Relaxed structures from a DFT study of one NO molecule in organosilicate glass (SiCOH) with one methyl group to three Si (modelled as Si30C10O55H30)

They can include metastable forms, forms that only their symmetry keeps from distorting, and reference structures, such as a clean host or a free molecule. Many lattices were held, and may come from another functional. Learned potentials proposed many of the starting structures, and made any amorphous part.

A cell of the film with one added NO (10 C, 30 H, 1 N, 56 O and 30 Si atoms, net moment 1 μB), relaxed in r2SCAN+rVV10:
127
Lattice="12.0529 -0.1665 0.149 -0.1665 11.8521 0.194 0.1479 0.1981 12.4905" pbc="T T T"
O 10.376 0.065 0.246
O 3.806 9.119 0.546
C 8.336 9.46 0.548
H 2.922 3.956 0.574
H 9.414 9.623 0.597
O 4.223 1.151 0.686
Si 2.644 1.54 0.767
Si 8.729 5.372 0.757
H 7.852 10.319 1.017
O 5.669 7.329 1.127
H 8.09 8.578 1.143
O 6.652 2.08 1.166
H 1.315 3.552 1.212
H 10.234 7.259 1.201
C 2.378 3.291 1.255
O 9.309 2.132 1.439
Si 10.107 0.751 1.683
Si 5.452 1.146 1.71
O 7.929 4.324 1.715
H 2.8 6.339 1.665
Si 4.415 8.182 1.731
O 1.898 0.516 1.816
C 9.701 6.518 1.803
Si 7.905 2.742 1.957
O 5.852 11.494 2.14
H 2.742 3.478 2.271
H 10.442 5.924 2.348
C 3.149 7.046 2.423
O 11.479 1.063 2.486
H 9.086 7.043 2.539
O 9.008 11.594 2.71
H 2.286 7.606 2.794
Si 0.727 0.45 2.934
O 4.995 9.118 2.932
O 4.912 1.704 3.147
H 11.675 7.73 3.153
H 3.567 6.47 3.255
Si 5.714 10.469 3.398
O 7.756 2.406 3.518
O 0.113 10.778 3.457
O 7.204 10.148 3.963
Si 8.592 10.966 4.137
C 11.691 7.897 4.231
O 1.222 1.154 4.297
H 0.626 7.78 4.457
Si 4.929 1.001 4.616
Si 11.352 9.648 4.646
O 9.748 9.96 4.61
O 4.857 11.24 4.556
H 10.95 7.233 4.689
O 8.57 0.349 4.985
Si 7.767 1.764 4.989
O 3.621 1.44 5.412
O 6.233 1.505 5.44
O 3.085 8.451 5.422
H 6.25 7.762 5.458
H 1.715 3.915 5.628
Si 2.019 1.472 5.676
O 8.496 2.829 5.934
H 6.942 6.205 5.948
H 5.192 6.459 6.026
C 6.163 6.941 6.176
O 11.83 9.966 6.161
C 1.48 3.101 6.32
N 2.603 8.075 6.415
H 0.397 3.096 6.486
O 1.744 0.324 6.783
H 11.963 6.656 7.036
H 1.964 3.308 7.28
Si 8.923 3.219 7.431
O 9.723 4.622 7.407
H 0.742 5.441 7.624
Si 11.331 10.089 7.687
C 0.046 6.262 7.816
Si 6.338 7.54 7.902
O 10.497 11.456 7.895
O 9.877 2.047 8.033
O 10.389 8.836 8.046
O 3.207 10.291 7.955
O 7.78 8.281 8.087
O 5.183 8.629 8.245
Si 1.922 11.233 8.227
O 8.103 0.069 8.288
O 7.586 3.33 8.329
H 3.668 4.647 8.348
Si 9.643 0.52 8.525
H 0.508 6.941 8.54
O 0.612 10.29 8.469
Si 10.495 5.462 8.588
O 6.229 6.288 8.942
Si 9.17 8.204 8.902
Si 4.474 9.908 8.904
O 5.444 11.203 8.925
H 3.134 6.169 9.076
O 9.539 6.652 9.148
C 3.606 5.204 9.289
O 2.419 0.268 9.355
Si 6.754 11.838 9.61
O 10.693 4.433 9.821
Si 7.174 2.999 9.865
O 6.634 1.479 9.972
H 2.959 4.641 9.97
Si 5.296 5.436 9.969
O 9.858 0.439 10.13
O 5.998 4.003 10.283
O 9.041 9.03 10.287
O 3.966 9.547 10.391
O 0.227 0.316 10.694
H 1.308 8.006 10.664
O 8.496 3.19 10.787
O 7.214 10.905 10.836
Si 1.822 0.238 10.862
Si 10.005 3.714 11.085
O 6.668 8.398 11.242
Si 10.912 0.847 11.279
Si 7.866 9.506 11.324
O 10.977 2.458 11.416
O 5.239 6.221 11.404
H 2.515 6.998 11.489
C 1.933 7.923 11.559
O 2.262 1.516 11.737
Si 3.024 9.399 11.703
O 2.101 10.737 11.811
Si 6.37 7.099 12.158
O 9.931 4.764 12.305
O 7.761 6.292 12.318
H 1.265 7.844 12.423

A cell of the film with one added NO (10 C, 30 H, 1 N, 56 O and 30 Si atoms, net moment 1 μB), relaxed in r2SCAN+rVV10:
127
Lattice="12.0529 -0.1665 0.149 -0.1665 11.8521 0.194 0.1479 0.1981 12.4905" pbc="T T T"
O 10.351 0.032 0.216
H 2.914 3.918 0.55
O 3.794 9.08 0.517
C 8.317 9.424 0.534
H 9.395 9.587 0.584
O 4.21 1.113 0.657
Si 2.631 1.503 0.746
Si 8.718 5.34 0.727
H 7.832 10.282 1.001
O 6.637 2.048 1.137
O 5.651 7.287 1.108
H 8.071 8.542 1.128
C 2.37 3.256 1.233
H 1.308 3.519 1.193
H 10.227 7.223 1.172
O 9.296 2.1 1.414
Si 10.09 0.717 1.655
Si 5.439 1.113 1.682
O 7.916 4.292 1.684
H 2.784 6.3 1.666
Si 4.399 8.148 1.708
O 1.89 0.481 1.801
C 9.692 6.483 1.773
Si 7.89 2.711 1.928
O 5.841 11.462 2.115
H 2.737 3.441 2.247
H 10.431 5.887 2.318
C 3.127 7.025 2.41
O 11.467 1.026 2.452
H 9.078 7.01 2.509
O 8.994 11.563 2.688
H 2.261 7.596 2.758
Si 0.712 0.416 2.911
O 4.983 9.087 2.905
O 4.896 1.671 3.117
H 11.644 7.705 3.119
H 3.535 6.47 3.261
Si 5.701 10.437 3.373
O 0.1 10.745 3.438
O 7.737 2.376 3.489
O 7.19 10.118 3.941
Si 8.577 10.939 4.116
C 11.662 7.863 4.199
O 1.196 1.126 4.275
H 0.593 7.731 4.421
O 4.841 11.209 4.529
Si 4.911 0.97 4.587
H 10.913 7.205 4.65
Si 11.336 9.615 4.625
O 9.734 9.937 4.593
O 8.551 0.323 4.962
Si 7.747 1.737 4.961
O 3.6 1.407 5.38
O 6.212 1.478 5.412
H 6.232 7.729 5.434
O 3.019 8.461 5.369
H 1.709 3.886 5.607
Si 2 1.442 5.652
O 8.473 2.806 5.904
H 6.953 6.185 5.924
H 5.198 6.407 6.003
O 11.819 9.918 6.14
C 6.161 6.907 6.152
C 1.466 3.072 6.297
N 2.583 8.064 6.375
H 0.382 3.073 6.458
O 1.727 0.295 6.76
H 11.955 6.614 7.003
H 1.947 3.275 7.259
Si 8.911 3.189 7.4
O 9.715 4.589 7.375
H 0.737 5.413 7.614
Si 11.321 10.052 7.666
C 0.035 6.232 7.792
Si 6.325 7.508 7.879
O 3.197 10.267 7.929
O 10.491 11.423 7.866
O 9.863 2.012 7.992
O 10.375 8.805 8.036
O 7.764 8.252 8.073
O 5.165 8.595 8.213
Si 1.909 11.204 8.204
O 8.094 0.029 8.259
O 7.579 3.302 8.305
H 3.657 4.569 8.346
O 0.603 10.256 8.445
Si 9.634 0.487 8.492
H 0.487 6.921 8.51
Si 10.483 5.428 8.559
O 6.211 6.256 8.918
Si 9.156 8.167 8.886
Si 4.462 9.874 8.877
O 5.437 11.165 8.904
H 3.123 6.111 9.034
O 9.523 6.614 9.12
O 2.403 0.239 9.333
C 3.596 5.152 9.272
Si 6.749 11.801 9.585
Si 7.168 2.964 9.839
O 10.683 4.396 9.79
O 6.629 1.444 9.942
Si 5.286 5.398 9.947
H 2.949 4.607 9.968
O 9.848 0.413 10.097
O 5.994 3.969 10.262
O 9.028 8.982 10.278
O 3.951 9.51 10.362
H 1.302 7.964 10.629
O 0.211 0.274 10.674
Si 1.806 0.2 10.84
O 8.49 3.151 10.762
O 7.212 10.871 10.812
Si 9.998 3.68 11.058
O 6.645 8.37 11.227
Si 10.897 0.814 11.252
Si 7.851 9.469 11.307
O 10.971 2.425 11.39
O 5.225 6.184 11.381
H 2.504 6.96 11.466
C 1.921 7.884 11.53
O 2.24 1.477 11.72
Si 3.011 9.361 11.675
O 2.089 10.7 11.786
Si 6.353 7.065 12.137
O 9.919 4.733 12.274
O 7.749 6.264 12.292
H 1.246 7.806 12.389

A cell of the film with one added NO (10 C, 30 H, 1 N, 56 O and 30 Si atoms, net moment 1 μB), relaxed in r2SCAN+rVV10:
127
Lattice="11.9381 -0.1924 -0.2767 -0.1928 12.2302 -0.2485 -0.2786 -0.251 11.684" pbc="T T T"
Si 3.559 7.656 -0.194
C 9.131 9.712 -0.215
O 3.007 9.176 -0.084
O 5.817 3.079 -0.004
O 1.288 11.129 -0.008
O 3.374 4.14 0.072
O 0.784 4.548 0.115
O 2.403 6.599 0.184
Si 7.431 10.215 0.247
H 0.059 1.556 0.323
Si 4.255 2.802 0.324
Si 2.205 5.069 0.712
O 10.333 5.062 0.69
H 9.766 9.73 0.673
O 7.739 4.665 0.834
O 4.814 7.406 0.775
O 7.423 11.638 1.057
H 1.494 2.04 1.231
C 0.598 1.416 1.263
O 6.798 9.104 1.253
Si 0.863 11.902 1.347
H 11.73 7.69 1.617
H 9.482 2.177 1.699
Si 9.124 4.621 1.683
O 11.567 10.865 1.722
O 4.156 2.473 1.932
Si 5.78 8.031 1.886
H -0.029 1.79 2.079
H 1.43 8.447 2.272
C 9.46 2.982 2.442
O 6.611 6.83 2.543
O 2.064 11.875 2.473
Si 6.866 -0.12 2.648
O 6.493 1.441 2.557
C 2.209 5.003 2.551
O 5.285 11.287 2.627
C 0.413 8.347 2.668
H 2.065 3.978 2.908
O 8.976 5.734 2.869
Si 11.67 9.775 2.929
H 10.428 2.999 2.957
H 3.161 5.368 2.953
H 1.408 5.625 2.963
O 4.861 8.718 3.033
Si 5.253 2.325 3.1
H 8.692 2.727 3.179
O 5.869 3.758 3.54
H 0.461 7.672 3.531
O 10.156 9.614 3.469
Si 7.771 6.52 3.61
Si 4.851 10.17 3.727
O 7.614 11.863 3.7
Si 2.092 11.426 4.038
O 8.328 7.882 4.25
O 3.378 10.474 4.289
O 4.597 1.663 4.424
O 0.715 10.632 4.352
Si 9.391 8.987 4.734
O 7.122 5.657 4.818
O 5.955 10.214 4.924
Si 6.258 4.316 5.009
Si 7.316 11.099 5.096
H 10.224 5.235 5.152
O 2.421 0.479 5.279
N 10.731 0.812 5.356
O 11.352 1.793 5.454
O 8.571 10.168 5.471
Si 3.731 1.307 5.744
O 10.476 8.35 5.727
O 7.191 3.2 5.777
O 4.878 4.62 5.816
C 10.159 5.524 6.206
O 7.271 -0.075 6.539
O 3.294 2.648 6.539
H 9.102 5.617 6.473
O 0.715 7.11 6.457
Si 11.054 7.088 6.551
O 4.635 0.381 6.719
H 10.581 4.707 6.804
O 2.404 5.091 6.848
Si 3.733 4.166 6.884
H 7.42 9.028 7.287
Si 7.398 3.067 7.388
Si 1.88 6.521 7.418
Si 6.05 0.393 7.503
O 3.174 7.505 7.466
O 6.376 1.921 7.938
O 6.998 4.529 7.947
O 8.88 2.74 7.954
O 10.94 7.487 8.131
O 5.606 6.686 8.287
C 7.629 9.378 8.301
H 2.192 9.681 8.335
H 8.493 10.045 8.255
O 4.398 4.318 8.366
O 5.792 11.644 8.53
Si 4.351 7.68 8.568
O 4.837 9.205 8.577
Si 5.752 5.145 8.764
H 1.183 11.049 8.803
O 1.217 6.42 8.911
H 7.913 8.495 8.883
Si 6.111 10.118 9.025
C 2.022 10.418 9.124
H 2.909 11.051 9.187
H 10.478 0.455 9.431
H 8.733 0.153 9.464
Si 9.161 2.536 9.572
Si -0.03 7.218 9.627
C 9.534 0.766 9.891
H 3.648 1.39 9.914
O 3.764 7.178 9.976
O 10.362 3.515 10.051
O 6.087 5.003 10.335
O 11.097 6.038 10.325
O 7.804 2.959 10.364
O 0.416 8.524 10.463
O 6.17 10.14 10.647
Si 1.548 9.675 10.739
H 9.309 10.125 10.729
H 9.578 0.554 10.964
H 2.37 0.919 11.042
C 3.434 1.148 10.962
Si 10.985 4.611 11.069
H 8.863 8.444 11.064
H 4.004 0.247 11.218
Si 6.727 3.801 11.228

A cell of the film with one added NO (10 C, 30 H, 1 N, 56 O and 30 Si atoms, net moment 1 μB), relaxed in r2SCAN+rVV10:
127
Lattice="11.9381 -0.1924 -0.2767 -0.1928 12.2302 -0.2485 -0.2786 -0.251 11.684" pbc="T T T"
Si 3.566 7.661 -0.193
C 9.135 9.727 -0.223
O 3.016 9.182 -0.084
O 5.821 3.077 -0.01
O 1.298 11.135 -0.009
O 3.383 4.148 0.069
O 0.791 4.553 0.106
O 2.411 6.606 0.192
Si 7.434 10.225 0.24
H 0.051 1.554 0.331
Si 4.258 2.806 0.318
Si 2.21 5.072 0.711
O 10.34 5.053 0.693
H 9.772 9.746 0.665
O 7.745 4.659 0.834
O 4.826 7.412 0.769
O 7.421 11.65 1.047
H 1.49 2.042 1.229
O 6.806 9.114 1.249
C 0.596 1.415 1.268
Si 0.869 11.903 1.348
H 11.727 7.681 1.616
H 9.486 2.17 1.704
Si 9.129 4.614 1.685
O 11.575 10.859 1.72
O 4.158 2.473 1.925
Si 5.79 8.038 1.881
H -0.025 1.789 2.087
H 1.43 8.433 2.267
C 9.459 2.975 2.447
C 2.206 4.997 2.55
O 6.625 6.839 2.536
O 2.069 11.878 2.474
Si 6.868 -0.115 2.643
O 6.494 1.446 2.56
O 5.289 11.292 2.624
C 0.414 8.337 2.665
H 2.058 3.97 2.901
O 8.98 5.728 2.871
Si 11.678 9.767 2.926
H 10.421 2.99 2.972
H 3.158 5.358 2.957
H 1.405 5.618 2.961
O 4.869 8.722 3.028
Si 5.25 2.328 3.097
H 8.684 2.722 3.177
O 5.862 3.762 3.539
H 0.461 7.663 3.529
O 10.164 9.612 3.468
Si 7.777 6.52 3.609
Si 4.857 10.172 3.724
O 7.622 11.861 3.69
Si 2.097 11.424 4.038
O 8.339 7.878 4.254
O 3.385 10.475 4.287
O 0.723 10.623 4.348
O 4.589 1.666 4.419
Si 9.398 8.988 4.735
O 7.117 5.661 4.814
O 5.962 10.217 4.919
Si 6.254 4.32 5.007
Si 7.323 11.102 5.089
H 10.211 5.241 5.165
O 2.42 0.476 5.282
O 10.556 0.744 5.495
N 11.246 1.683 5.53
O 8.577 10.171 5.467
Si 3.73 1.307 5.743
O 10.483 8.357 5.731
O 7.19 3.203 5.772
O 4.877 4.621 5.819
C 10.148 5.534 6.218
O 7.277 -0.069 6.53
O 3.296 2.646 6.542
H 9.092 5.635 6.486
O 0.713 7.105 6.462
Si 11.054 7.093 6.558
O 4.64 0.381 6.712
H 10.566 4.717 6.819
Si 3.734 4.164 6.888
O 2.404 5.087 6.856
H 7.419 9.025 7.279
Si 7.399 3.07 7.383
Si 1.879 6.518 7.423
Si 6.056 0.395 7.495
O 3.172 7.504 7.467
O 6.38 1.922 7.934
O 8.883 2.745 7.947
O 6.999 4.531 7.946
O 10.944 7.496 8.138
O 5.606 6.686 8.287
C 7.629 9.372 8.294
H 2.195 9.679 8.335
H 8.496 10.036 8.25
O 4.401 4.316 8.369
O 5.799 11.642 8.52
Si 4.351 7.68 8.568
O 4.837 9.205 8.574
Si 5.755 5.145 8.765
H 1.18 11.043 8.8
O 1.216 6.421 8.917
H 7.909 8.487 8.875
Si 6.114 10.118 9.018
C 2.022 10.417 9.122
H 2.906 11.056 9.18
H 8.748 0.156 9.445
H 10.492 0.466 9.424
Si 9.167 2.54 9.565
Si -0.028 7.223 9.633
C 9.545 0.771 9.88
H 3.646 1.401 9.906
O 10.366 3.522 10.044
O 3.764 7.179 9.976
O 6.093 5.004 10.335
O 11.095 6.045 10.332
O 7.809 2.959 10.359
O 0.423 8.527 10.471
O 6.172 10.143 10.64
Si 1.555 9.679 10.74
H 9.311 10.141 10.721
H 9.583 0.554 10.952
H 2.365 0.932 11.032
C 3.431 1.157 10.953
Si 10.988 4.613 11.068
H 8.869 8.458 11.056
H 3.996 0.253 11.207
Si 6.733 3.799 11.226

A cell of the film with one added NO (10 C, 30 H, 1 N, 56 O and 30 Si atoms, net moment 1 μB), relaxed in r2SCAN+rVV10:
127
Lattice="11.9381 -0.1924 -0.2767 -0.1928 12.2302 -0.2485 -0.2786 -0.251 11.684" pbc="T T T"
Si 3.569 7.639 -0.21
C 9.126 9.695 -0.217
O 3.012 9.156 -0.088
O 1.295 11.108 -0.004
O 5.825 3.125 0.063
O 3.351 4.091 0.053
O 0.783 4.536 0.071
H 0.098 1.524 0.239
O 2.417 6.574 0.158
Si 7.426 10.199 0.24
Si 4.269 2.787 0.346
Si 2.2 5.047 0.686
O 10.372 5.095 0.712
H 9.757 9.711 0.674
O 7.774 4.725 0.801
O 4.821 7.385 0.761
O 7.415 11.627 1.043
C 0.609 1.412 1.199
H 1.508 2.032 1.172
O 6.795 9.092 1.251
Si 0.861 11.905 1.333
H 9.473 2.203 1.647
H 11.708 7.708 1.568
Si 9.14 4.648 1.675
O 11.555 10.886 1.715
Si 5.775 8.017 1.879
H -0.039 1.815 1.983
O 4.142 2.474 1.956
H 1.412 8.457 2.221
C 9.446 2.991 2.408
O 6.482 1.428 2.545
C 2.188 4.989 2.525
O 6.605 6.821 2.547
O 2.055 11.889 2.467
Si 6.857 -0.132 2.635
C 0.396 8.355 2.621
O 5.278 11.274 2.612
H 10.404 2.985 2.939
H 2.035 3.968 2.888
H 3.141 5.35 2.931
H 1.39 5.621 2.926
O 8.981 5.743 2.877
Si 11.662 9.778 2.907
O 4.846 8.706 3.017
Si 5.253 2.316 3.109
H 8.663 2.728 3.125
O 5.882 3.745 3.544
H 0.446 7.67 3.475
O 10.149 9.612 3.453
Si 7.767 6.52 3.614
Si 4.842 10.157 3.712
O 7.605 11.853 3.687
Si 2.085 11.423 4.028
O 8.317 7.886 4.25
O 3.372 10.469 4.273
O 0.713 10.617 4.332
O 4.609 1.651 4.438
Si 9.388 8.989 4.723
O 7.123 5.653 4.821
O 5.95 10.198 4.907
Si 6.265 4.307 5.012
Si 7.305 11.09 5.084
H 10.204 5.228 5.163
O 2.419 0.47 5.275
O 8.57 10.172 5.46
Si 3.727 1.294 5.748
O 10.478 8.351 5.709
O 7.201 3.196 5.781
O 4.881 4.604 5.813
C 10.147 5.53 6.214
O 0.712 7.102 6.441
O 7.253 -0.086 6.527
O 3.286 2.639 6.537
H 9.092 5.633 6.486
Si 11.053 7.091 6.539
O 4.619 0.366 6.731
H 10.567 4.718 6.821
O 2.405 5.087 6.831
Si 3.731 4.157 6.88
H 7.43 9.028 7.28
Si 7.397 3.057 7.393
Si 1.879 6.517 7.402
O 3.173 7.502 7.449
Si 6.042 0.383 7.501
O 6.366 1.913 7.93
O 8.871 2.719 7.973
O 6.999 4.519 7.954
O 10.948 7.5 8.118
O 5.607 6.68 8.264
C 7.635 9.373 8.296
H 2.188 9.684 8.33
H 8.498 10.043 8.256
O 4.395 4.314 8.361
Si 4.353 7.676 8.547
O 5.799 11.637 8.531
O 4.841 9.201 8.555
Si 5.748 5.143 8.755
H 1.199 11.06 8.819
O 1.22 6.424 8.897
H 7.919 8.488 8.875
N 1.254 3.062 8.992
Si 6.114 10.108 9.017
C 2.029 10.412 9.128
O 0.821 1.993 9.16
H 2.925 11.034 9.195
H 8.661 0.151 9.539
H 10.413 0.415 9.471
Si 9.131 2.523 9.594
Si -0.029 7.217 9.612
C 9.485 0.754 9.939
H 3.74 1.331 9.946
O 3.774 7.175 9.959
O 10.32 3.509 10.083
O 6.068 5.015 10.331
O 11.087 6.031 10.297
O 7.765 2.954 10.363
O 0.418 8.513 10.463
O 6.164 10.117 10.639
Si 1.554 9.66 10.737
H 9.309 10.107 10.729
H 9.539 0.561 11.016
C 3.529 1.097 10.996
H 2.477 0.816 11.069
Si 10.978 4.616 11.062
H 8.857 8.426 11.062
Si 6.722 3.83 11.235
H 4.14 0.229 11.273

A cell of the film with one added NO (10 C, 30 H, 1 N, 56 O and 30 Si atoms, net moment 1 μB), relaxed in r2SCAN+rVV10:
127
Lattice="11.9381 -0.1924 -0.2767 -0.1928 12.2302 -0.2485 -0.2786 -0.251 11.684" pbc="T T T"
Si 3.569 7.641 -0.205
C 9.132 9.696 -0.223
O 3.02 9.162 -0.086
O 5.827 3.108 0.048
O 1.289 11.102 -0.003
O 3.365 4.112 0.073
O 0.785 4.542 0.098
O 2.414 6.583 0.174
Si 7.432 10.196 0.241
H 0.075 1.517 0.253
Si 4.266 2.793 0.344
Si 2.205 5.056 0.706
O 10.354 5.089 0.702
H 9.768 9.716 0.664
O 7.756 4.722 0.811
O 4.828 7.386 0.757
O 7.422 11.623 1.046
C 0.604 1.408 1.202
H 1.504 2.025 1.154
O 6.805 9.087 1.252
Si 0.859 11.901 1.334
H 9.467 2.199 1.644
H 11.707 7.706 1.572
Si 9.13 4.644 1.675
O 11.553 10.882 1.718
Si 5.78 8.016 1.879
H -0.026 1.815 1.998
O 4.149 2.468 1.951
H 1.411 8.452 2.227
C 9.44 2.987 2.405
O 6.489 1.425 2.544
C 2.197 4.995 2.545
O 2.055 11.883 2.465
Si 6.862 -0.135 2.635
O 6.604 6.818 2.551
C 0.395 8.352 2.625
O 5.282 11.272 2.611
H 10.398 2.983 2.937
H 2.048 3.971 2.902
O 8.981 5.74 2.876
Si 11.662 9.775 2.911
H 3.149 5.357 2.951
H 1.397 5.621 2.951
O 4.849 8.705 3.014
Si 5.259 2.311 3.106
H 8.657 2.723 3.123
O 5.888 3.74 3.541
H 0.443 7.666 3.479
O 10.15 9.61 3.459
Si 7.768 6.517 3.615
Si 4.844 10.155 3.71
O 7.608 11.849 3.689
Si 2.087 11.419 4.026
O 8.317 7.884 4.251
O 3.373 10.466 4.271
O 0.715 10.614 4.334
O 4.614 1.647 4.435
Si 9.387 8.987 4.727
O 7.129 5.648 4.823
O 5.949 10.196 4.907
Si 6.269 4.303 5.011
Si 7.305 11.088 5.086
H 10.199 5.226 5.167
O 2.422 0.468 5.271
O 8.569 10.169 5.465
Si 3.73 1.294 5.744
O 10.473 8.348 5.717
O 7.2 3.19 5.783
O 4.884 4.604 5.808
C 10.148 5.526 6.219
O 0.71 7.103 6.44
O 7.251 -0.088 6.529
O 3.286 2.64 6.529
H 9.093 5.626 6.496
Si 11.052 7.088 6.543
O 4.619 0.37 6.734
H 10.571 4.712 6.82
O 2.408 5.09 6.815
Si 3.731 4.158 6.869
H 7.421 9.019 7.279
Si 7.398 3.056 7.396
Si 1.877 6.513 7.396
Si 6.043 0.382 7.505
O 3.166 7.504 7.453
O 6.372 1.91 7.938
O 8.875 2.729 7.974
O 6.991 4.518 7.952
O 10.95 7.496 8.122
O 5.598 6.677 8.267
C 7.63 9.366 8.294
H 2.191 9.691 8.33
H 8.493 10.035 8.25
O 4.386 4.311 8.354
O 5.796 11.633 8.532
Si 4.345 7.674 8.553
O 4.836 9.197 8.565
Si 5.74 5.139 8.755
H 1.198 11.063 8.825
O 1.215 6.401 8.89
H 7.915 8.482 8.874
N 0.634 2.197 8.978
Si 6.111 10.104 9.02
O 1.478 2.994 9.071
C 2.031 10.418 9.13
H 2.925 11.041 9.199
H 8.66 0.155 9.526
H 10.414 0.412 9.474
Si 9.142 2.525 9.593
Si -0.023 7.207 9.611
C 9.482 0.753 9.935
H 3.728 1.357 9.937
O 3.761 7.169 9.961
O 10.348 3.498 10.079
O 6.061 5.008 10.329
O 11.094 6.025 10.301
O 7.784 2.969 10.37
O 0.435 8.502 10.457
O 6.167 10.115 10.642
Si 1.56 9.659 10.738
H 9.308 10.111 10.72
H 9.527 0.557 11.012
H 2.446 0.853 11.046
C 3.504 1.117 10.983
Si 10.983 4.612 11.07
H 8.865 8.428 11.056
Si 6.721 3.826 11.235
H 4.099 0.237 11.257

A cell of the film with one added NO (10 C, 30 H, 1 N, 56 O and 30 Si atoms, net moment 1 μB), relaxed in r2SCAN+rVV10:
127
Lattice="11.9381 -0.1924 -0.2767 -0.1928 12.2302 -0.2485 -0.2786 -0.251 11.684" pbc="T T T"
Si 3.561 7.654 -0.198
C 9.127 9.716 -0.22
O 3.015 9.177 -0.081
O 5.813 3.08 0.002
O 1.296 11.13 -0.006
O 3.369 4.139 0.07
O 0.778 4.553 0.121
O 2.402 6.6 0.18
Si 7.423 10.209 0.239
H 0.083 1.565 0.332
Si 4.25 2.801 0.323
Si 2.203 5.071 0.712
O 10.328 5.068 0.697
H 9.763 9.747 0.667
O 7.734 4.673 0.832
O 4.818 7.396 0.766
O 7.405 11.636 1.043
O 6.797 9.099 1.249
C 0.609 1.414 1.278
H 1.508 2.036 1.263
Si 0.87 11.897 1.352
H 11.74 7.685 1.588
H 9.463 2.174 1.671
Si 9.117 4.617 1.683
O 11.572 10.857 1.722
O 4.147 2.468 1.93
Si 5.78 8.024 1.88
H -0.026 1.786 2.089
H 1.439 8.432 2.262
C 9.449 2.97 2.425
O 6.612 6.826 2.541
O 2.07 11.861 2.478
Si 6.855 -0.127 2.64
O 6.482 1.434 2.555
C 2.217 5.007 2.551
C 0.418 8.333 2.648
O 5.278 11.278 2.626
H 10.419 2.978 2.933
H 2.104 3.979 2.909
H 3.163 5.397 2.946
O 8.97 5.719 2.881
Si 11.676 9.757 2.92
H 1.403 5.606 2.97
O 4.856 8.708 3.025
Si 5.242 2.319 3.099
H 8.684 2.711 3.163
O 5.858 3.752 3.54
H 0.456 7.649 3.505
O 10.162 9.591 3.459
Si 7.765 6.512 3.615
Si 4.85 10.156 3.724
O 7.612 11.852 3.686
Si 2.094 11.407 4.042
O 8.326 7.872 4.256
O 3.381 10.458 4.296
O 0.719 10.607 4.347
O 4.586 1.656 4.422
Si 9.393 8.978 4.729
O 7.105 5.654 4.82
O 5.962 10.197 4.915
O 0.484 2.978 4.979
Si 6.245 4.31 5.01
Si 7.317 11.09 5.085
H 10.194 5.215 5.193
O 2.419 0.46 5.284
O 8.58 10.168 5.458
Si 3.727 1.294 5.745
O 10.477 8.347 5.728
O 7.18 3.195 5.776
O 4.864 4.611 5.816
N -0.02 2.643 5.976
C 10.123 5.533 6.238
O 7.269 -0.085 6.528
O 3.292 2.631 6.547
H 9.064 5.655 6.489
O 0.7 7.085 6.458
Si 11.044 7.087 6.561
O 4.636 0.368 6.715
Si 3.724 4.152 6.887
H 10.515 4.723 6.866
O 2.389 5.071 6.854
H 7.419 9.015 7.277
Si 7.394 3.062 7.387
Si 1.869 6.505 7.42
Si 6.053 0.383 7.498
O 3.163 7.49 7.46
O 6.378 1.91 7.936
O 6.987 4.522 7.947
O 8.876 2.746 7.958
O 10.944 7.498 8.139
H 8.492 10.03 8.249
O 5.596 6.677 8.281
C 7.627 9.362 8.292
H 2.191 9.677 8.337
O 4.389 4.309 8.368
O 5.798 11.632 8.523
Si 4.343 7.673 8.559
O 4.832 9.197 8.559
Si 5.743 5.138 8.763
H 1.189 11.049 8.806
O 1.21 6.412 8.915
H 7.91 8.478 8.873
Si 6.109 10.104 9.014
C 2.027 10.416 9.125
H 2.916 11.045 9.184
H 10.478 0.47 9.408
H 8.736 0.156 9.473
Si 9.158 2.541 9.575
Si -0.03 7.22 9.633
C 9.542 0.772 9.888
H 3.646 1.395 9.909
O 3.758 7.18 9.97
O 10.355 3.524 10.055
O 6.078 5.001 10.334
O 11.092 6.045 10.332
O 7.799 2.958 10.369
O 0.424 8.524 10.469
O 6.162 10.12 10.636
Si 1.556 9.676 10.742
H 9.299 10.126 10.718
H 9.607 0.556 10.959
H 2.368 0.919 11.036
C 3.432 1.149 10.956
Si 10.979 4.617 11.075
H 8.867 8.444 11.067
H 4.004 0.249 11.211
Si 6.722 3.802 11.23
